Relaxed crystal structures

YO(NO3) (Pcca), relaxed in r2SCAN+rVV10:
{"group": "Pcca", "cell": {"a": 5.449, "b": 9.186, "c": 5.45}, "sites": [["Y", "4c", 0, 0.1228, 0.25], ["N", "4c", 0, 0.6435, 0.25], ["O", "4c", 0, 0.5136, 0.25], ["O", "4d", 0.25, 0, 0.0105], ["O", "8f", 0.1404, 0.2823, 0.8926]]}

YOCl (R-3m), relaxed in r2SCAN+rVV10:
{"group": "R-3m", "cell": {"a": 3.782, "c": 27.903}, "sites": [["Y", "6c", 0, 0, 0.2822], ["O", "6c", 0, 0, 0.3636], ["Cl", "6c", 0, 0, 0.113]]}

YOF (R-3m), relaxed in r2SCAN+rVV10:
{"group": "R-3m", "cell": {"a": 3.686, "c": 21.655}, "sites": [["Y", "6c", 0, 0, 0.3998], ["O", "6c", 0, 0, 0.295], ["F", "6c", 0, 0, 0.1181]]}

RbYO2 (R-3m), relaxed in r2SCAN+rVV10:
{"group": "R-3m", "cell": {"a": 3.469, "c": 19.416}, "sites": [["Rb", "3a", 0, 0, 0], ["Y", "3b", 0, 0, 0.5], ["O", "6c", 0, 0, 0.2256]]}

YAsO3 (P21/c), relaxed in r2SCAN+rVV10:
{"group": "P2_1/c", "cell": {"a": 9.948, "b": 5.438, "c": 5.352, "beta": 93.59}, "sites": [["Y", "4e", 0.114, 0.0195, 0.2665], ["As", "4e", 0.3756, 0.9357, 0.7154], ["O", "4e", 0.0112, 0.7518, 0.0071], ["O", "4e", 0.2571, 0.1499, 0.6409], ["O", "4e", 0.2984, 0.7085, 0.4832]]}

YAsO3 (P-1), relaxed in r2SCAN+rVV10:
{"group": "P-1", "cell": {"a": 7.663, "b": 7.656, "c": 10.078, "alpha": 92.34, "beta": 89.28, "gamma": 89.85}, "sites": [["Y", "2i", 0.8694, 0.8797, 0.1055], ["Y", "2i", 0.3743, 0.877, 0.1122], ["Y", "2i", 0.8717, 0.3841, 0.1115], ["Y", "2i", 0.3765, 0.3829, 0.1224], ["As", "2i", 0.1227, 0.066, 0.3669], ["As", "2i", 0.6989, 0.151, 0.3695], ["As", "2i", 0.6148, 0.7244, 0.3731], ["As", "2i", 0.0398, 0.6404, 0.3696], ["O", "2i", 0.1267, 0.876, 0.0003], ["O", "2i", 0.62, 0.8724, 0.0018], ["O", "2i", 0.124, 0.3709, -0.0013], ["O", "2i", 0.6287, 0.3813, -0.0012], ["O", "2i", 0.1056, 0.8414, 0.287], ["O", "2i", 0.9197, 0.1336, 0.2872], ["O", "2i", 0.6322, 0.9403, 0.2905], ["O", "2i", 0.8194, 0.647, 0.2904], ["O", "2i", 0.2727, 0.1283, 0.2555], ["O", "2i", 0.6279, 0.291, 0.2575], ["O", "2i", 0.4675, 0.6489, 0.2625], ["O", "2i", 0.1138, 0.4874, 0.2581]]}

YOF (R-3m), relaxed in r2SCAN+rVV10:
{"group": "R-3m", "cell": {"a": 3.787, "c": 18.831}, "sites": [["Y", "6c", 0, 0, 0.2583], ["O", "6c", 0, 0, 0.3789], ["F", "6c", 0, 0, 0.1306]]}

YOF (P-3m1), relaxed in r2SCAN+rVV10:
{"group": "P-3m1", "cell": {"a": 3.765, "c": 32.363}, "sites": [["Y", "2d", "1/3", "2/3", 0.9561], ["Y", "2c", 0, 0, 0.1511], ["Y", "2d", "1/3", "2/3", 0.239], ["Y", "2d", "1/3", "2/3", 0.6537], ["Y", "2c", 0, 0, 0.4336], ["O", "2d", "1/3", "2/3", 0.0265], ["O", "2d", "1/3", "2/3", 0.1685], ["O", "2c", 0, 0, 0.2215], ["O", "2c", 0, 0, 0.3639], ["O", "2d", "1/3", "2/3", 0.5841], ["F", "2c", 0, 0, 0.0765], ["F", "2d", "1/3", "2/3", 0.8815], ["F", "2d", "1/3", "2/3", 0.7285], ["F", "2d", "1/3", "2/3", 0.3137], ["F", "2d", "1/3", "2/3", 0.4671]]}

YOF (P-3m1), relaxed in r2SCAN:
{"group": "P-3m1", "cell": {"a": 3.775, "c": 32.817}, "sites": [["Y", "2d", "1/3", "2/3", 0.9566], ["Y", "2c", 0, 0, 0.1497], ["Y", "2d", "1/3", "2/3", 0.2364], ["Y", "2d", "1/3", "2/3", 0.6571], ["Y", "2c", 0, 0, 0.4291], ["O", "2d", "1/3", "2/3", 0.0261], ["O", "2d", "1/3", "2/3", 0.1669], ["O", "2c", 0, 0, 0.2192], ["O", "2c", 0, 0, 0.3603], ["O", "2d", "1/3", "2/3", 0.5883], ["F", "2c", 0, 0, 0.0757], ["F", "2d", "1/3", "2/3", 0.8826], ["F", "2d", "1/3", "2/3", 0.7313], ["F", "2d", "1/3", "2/3", 0.3106], ["F", "2d", "1/3", "2/3", 0.4621]]}

Y3AsO6 (P-1), relaxed in r2SCAN+rVV10:
{"group": "P-1", "cell": {"a": 6.589, "b": 6.617, "c": 8.762, "alpha": 100.97, "beta": 75.92, "gamma": 125.21}, "sites": [["Y", "2i", 0.2886, 0.0333, 0.1581], ["Y", "2i", 0.6183, 0.6874, 0.1926], ["Y", "2i", 0.9749, 0.3478, 0.1612], ["As", "2i", 0.1621, 0.3226, 0.45], ["O", "2i", 0.6155, 0.0018, 0.119], ["O", "2i", 0.9603, 0.6585, 0.1174], ["O", "2i", 0.2985, 0.3249, 0.0699], ["O", "2i", 0.445, 0.3413, 0.3482], ["O", "2i", 0.2255, 0.5724, 0.3518], ["O", "2i", -0.05, 0.0694, 0.3194]]}

Y2O2(SeO3) (P-1), relaxed in r2SCAN:
{"group": "P-1", "cell": {"a": 5.446, "b": 5.466, "c": 8.538, "alpha": 85.55, "beta": 77.91, "gamma": 85.84}, "sites": [["Y", "2i", 0.9378, 0.2351, 0.1321], ["Y", "2i", 0.4676, 0.7445, 0.1377], ["Se", "2i", 0.7967, 0.7766, 0.4159], ["O", "2i", 0.2519, 0.0052, -0.0015], ["O", "2i", 0.7561, 0.5019, -0.0313], ["O", "2i", 0.7433, 0.5368, 0.3088], ["O", "2i", 0.0904, 0.8609, 0.3247], ["O", "2i", 0.6274, 0.9986, 0.3276]]}

Y2O2(SeO3) (P21/m), relaxed in r2SCAN+rVV10:
{"group": "P2_1/m", "cell": {"a": 5.428, "b": 5.59, "c": 8.144, "beta": 105.37}, "sites": [["Y", "2e", 0.0327, 0.25, 0.1454], ["Y", "2e", 0.4206, 0.25, 0.8686], ["Se", "2e", 0.7174, 0.25, 0.4422], ["O", "2e", 0.3957, 0.25, 0.3759], ["O", "4f", 0.1937, 0.5248, 0.674], ["O", "4f", 0.2557, 0.5006, 0.0265]]}

Y2O2(TeO3) (P21/m), relaxed in r2SCAN:
{"group": "P2_1/m", "cell": {"a": 5.472, "b": 5.635, "c": 8.365, "beta": 106.02}, "sites": [["Y", "2e", 0.0322, 0.25, 0.1411], ["Y", "2e", 0.4162, 0.25, 0.8737], ["Te", "2e", 0.7308, 0.25, 0.4569], ["O", "2e", 0.3768, 0.25, 0.3754], ["O", "4f", 0.1842, 0.5161, 0.6797], ["O", "4f", 0.2571, 0.5006, 0.0278]]}

Y2O2(SeO3) (Cmc21), relaxed in r2SCAN+rVV10:
{"group": "Cmc2_1", "cell": {"a": 5.581, "b": 15.363, "c": 5.456}, "sites": [["Y", "4a", 0, 0.0688, 0], ["Y", "4a", 0, 0.5736, 0.5501], ["Se", "4a", 0, 0.2252, 0.5963], ["O", "8b", 0.2467, 0.0116, 0.2824], ["O", "8b", 0.2267, 0.1703, 0.7469], ["O", "4a", 0, 0.3217, 0.7358]]}

Y2O2(SeO3) (Pnma), relaxed in r2SCAN+rVV10:
{"group": "Pnma", "cell": {"a": 15.412, "b": 5.588, "c": 5.46}, "sites": [["Y", "4c", 0.0669, 0.25, 0.9668], ["Y", "4c", 0.0745, 0.75, 0.5196], ["Se", "4c", 0.2246, 0.25, 0.5696], ["O", "8d", 0.0119, 0.4964, 0.2499], ["O", "8d", 0.1695, 0.4763, 0.7193], ["O", "4c", 0.3204, 0.25, 0.7107]]}
